Relaxed surfaces of Mg4GeN4 (P-1)

Miller indices refer to the conventional cell with roughly a = 5.4 Å, b = 5.4 Å, c = 8.2 Å, alpha = 70.7°, beta = 83.6°, gamma = 68.9°. A slab's termination, or an adsorbate's site, needn't be the most stable one. Unless it was free, the lattice is the bulk crystal's, which may come from another functional.

A (111) slab (6 Ge, 24 Mg and 24 N atoms), relaxed in r2SCAN:
54
Lattice="6.1109 0 0 -1.4523 8.0397 0 0 0 26.4775" pbc="T T F"
Ge 0.83 4.61 7.488
Mg 3.984 4.348 7.652
N 0.725 2.898 7.797
N 2.355 5.529 7.767
N -0.606 5.741 7.767
Mg 3.752 7.046 8.198
Mg 1.015 7.103 8.301
N 3.857 0.561 8.504
Mg 5.372 1.941 8.897
Mg 2.353 1.999 8.854
N 3.906 3.473 9.488
Mg -0.731 5.091 9.938
Mg 2.487 5.171 10.017
N 0.851 1.28 10.21
N 0.856 6.531 10.405
N 3.971 6.615 10.382
Mg 2.406 8.027 10.516
Ge -0.634 7.621 10.893
Ge 3.91 3.142 11.361
Mg 0.874 2.748 11.708
N -0.696 4.131 11.922
N 2.432 4.208 11.924
N 3.873 1.438 11.992
Mg 0.782 5.61 12.363
Mg 4.026 5.686 12.452
N -0.636 7.312 12.76
Mg 2.399 0.656 13.246
Mg 5.394 0.71 13.231
N 0.866 2.093 13.717
Mg 2.315 3.719 14.026
Mg -0.552 3.795 14.115
N 2.468 7.967 14.486
N 3.909 5.197 14.553
N 0.927 5.274 14.555
Mg -0.644 6.658 14.769
Ge 2.431 6.263 15.116
Ge 0.865 1.785 15.584
Mg 3.935 1.378 15.962
N 2.37 2.79 16.096
N 5.485 2.874 16.073
N 0.831 0.085 16.267
Mg 3.854 4.234 16.46
Mg 0.961 4.315 16.539
N 2.435 5.933 16.989
Mg 3.988 7.406 17.624
Mg 0.969 7.464 17.58
N 3.937 0.804 17.973
Mg 5.326 2.302 18.176
Mg 2.589 2.359 18.279
N 0.837 3.664 18.711
N 3.986 3.876 18.71
N -0.494 6.507 18.681
Mg 2.357 5.058 18.826
Ge -0.6 4.796 18.99

A (10-1) slab (6 Ge, 24 Mg and 24 N atoms), relaxed in r2SCAN:
54
Lattice="5.3873 0 0 -0.9165 9.061 0 0 0 26.4551" pbc="T T F"
Mg 1.487 6.61 7.282
N 0.556 8.386 7.463
Mg 0.833 1.21 7.661
N 0.72 4.785 7.735
Mg 4.186 5.301 8.14
Mg 3.251 0.099 8.248
N 3.213 7.147 8.234
N 2.351 2.085 8.589
Ge -0.603 7.959 8.858
Ge 1.617 3.804 8.988
N 5.01 0.636 9.336
Mg 4.059 2.55 9.75
N 3.142 4.599 9.804
Mg 2.258 6.558 10.083
N 0.205 7.061 10.262
Mg 1.379 1.491 10.468
N 0.578 3.457 10.551
Mg 4.855 5.205 10.851
Mg 4.375 0.152 11.375
N 3.274 1.906 11.654
Mg 2.472 3.881 11.752
N 2.629 7.39 11.953
Mg 0.598 7.856 12.169
N 0.689 0.761 12.413
Mg -0.223 2.828 12.408
N 4.187 4.765 12.801
Ge 2.227 1.552 13.174
Ge 3.484 6.479 13.281
N 1.524 3.266 13.654
Mg 0.547 5.203 14.047
N -0.366 7.27 14.042
Mg 5.112 0.175 14.286
N 3.082 0.641 14.503
Mg 3.239 4.15 14.703
N 2.436 6.125 14.802
Mg 1.336 7.879 15.08
Mg 0.856 2.826 15.604
N -0.255 4.575 15.904
Mg 4.332 6.54 15.987
N 0.118 0.97 16.193
Mg 3.453 1.473 16.372
N 2.569 3.432 16.652
Mg 1.651 5.481 16.705
N 0.701 7.395 17.119
Ge 4.093 4.227 17.467
Ge 0.926 0.072 17.598
N 3.36 5.946 17.866
N 2.498 0.884 18.221
Mg 2.459 7.932 18.207
Mg 1.524 2.73 18.315
N 4.991 3.247 18.72
Mg -0.51 6.822 18.794
N 4.238 8.706 18.992
Mg 4.223 1.421 19.173

A (101) slab (6 Ge, 24 Mg and 24 N atoms), relaxed in r2SCAN:
54
Lattice="5.3873 0 0 0.6638 9.2682 0 0 0 26.39" pbc="T T F"
Ge 2.088 8.755 7.5
N 0.683 1.09 7.59
N 1.299 7.171 7.578
Mg 0.68 5.34 7.843
Mg 4.118 0.88 8.074
Mg 3.109 6.293 8.342
N 3.718 8.411 8.26
N 2.234 4.397 8.606
Mg 1.563 2.454 8.853
Mg 5.435 7.677 9.177
N 4.841 5.714 9.519
Mg 3.897 3.758 9.705
N 3.274 1.656 9.851
Mg 2.908 9.004 10.173
Mg 1.257 4.761 10.49
N 0.469 2.798 10.648
N 0.869 8.93 10.648
Ge 4.795 1.283 10.915
Ge 4.162 5.963 11.314
N 3.161 4.423 11.648
N 3.304 7.544 11.614
Mg 2.351 2.487 11.783
Mg 1.269 7.535 12.145
N 5.715 5.613 12.318
Mg 5.037 3.502 12.486
N 4.082 1.506 12.674
Mg 4.106 8.785 13.066
Mg 2.015 4.909 13.324
N 1.376 2.92 13.716
Mg 0.421 0.924 13.904
N 5.794 8.081 14.072
Mg 4.852 6.159 14.245
Mg 3.106 1.939 14.607
N 2.297 0.003 14.742
N 2.818 6.15 14.776
Ge 1.959 7.731 15.076
Ge 0.663 3.143 15.475
N 4.989 1.628 15.742
N 5.253 4.765 15.742
Mg 4.865 8.933 15.9
Mg 3.213 4.69 16.217
N 2.184 2.77 16.539
Mg 1.561 0.668 16.685
N 1.28 7.98 16.871
Mg 0.687 6.017 17.213
Mg 3.895 1.972 17.537
N 3.224 0.029 17.784
Mg 3.013 7.401 18.048
N 2.404 5.283 18.13
Mg 1.34 3.546 18.316
Mg 5.442 8.354 18.547
N 4.775 3.336 18.8
N 4.822 6.523 18.812
Ge 4.034 4.939 18.89

A (010) slab (6 Ge, 24 Mg and 24 N atoms), relaxed in r2SCAN:
54
Lattice="5.3693 0 0 -0.7334 8.0528 0 0 0 28.1627" pbc="T T F"
Mg 1.706 7.572 7.334
Mg 5.127 1.397 7.938
N 4.398 3.221 7.866
N 0.892 5.904 7.876
Mg 2.477 2.863 8.252
N 3.412 7.748 8.407
N 1.602 1.003 8.707
Ge 0.026 4.5 8.679
Mg 2.573 5.773 9.145
Mg -0.144 7.09 9.262
Ge 3.12 0.43 9.81
N 1.503 3.869 9.762
N 4.38 5.307 10.167
Mg 0.66 2.115 10.576
N 3.99 1.676 10.817
N 1.709 7.04 10.752
Mg 3.27 3.619 10.853
Mg 0.812 5.226 11.37
Mg 3.465 6.257 11.941
Mg 1.025 7.864 12.539
N 0.976 1.736 12.591
N 2.568 4.451 12.616
Mg 4.315 1.308 12.864
N -0.091 6.164 13.163
Ge 1.892 2.978 13.573
N 2.75 7.539 13.666
Mg 4.408 4.296 13.979
Mg 1.765 5.635 14.184
N 3.423 2.392 14.497
Ge 4.281 6.953 14.59
N 0.894 3.767 15
Mg 2.592 0.571 15.299
N 3.605 5.48 15.547
N 0.561 0.142 15.571
Mg 5.148 2.067 15.623
Mg 2.708 3.674 16.222
Mg -0.008 4.705 16.793
N 2.916 0.202 17.345
Mg 2.903 6.312 17.31
N 4.464 2.891 17.411
Mg 0.144 7.816 17.586
N 1.793 4.625 17.996
Ge 3.786 1.448 18.352
N 4.67 6.062 18.401
Mg 0.948 2.841 18.901
Mg 3.6 4.158 19.018
N -0.065 0.876 19.456
Ge 0.778 5.431 19.483
N 2.761 2.183 19.756
Mg 3.696 7.068 19.911
Mg 1.779 0.481 20.224
N -0.088 4.027 20.287
N 1.775 6.71 20.296
Mg 4.467 2.359 20.829
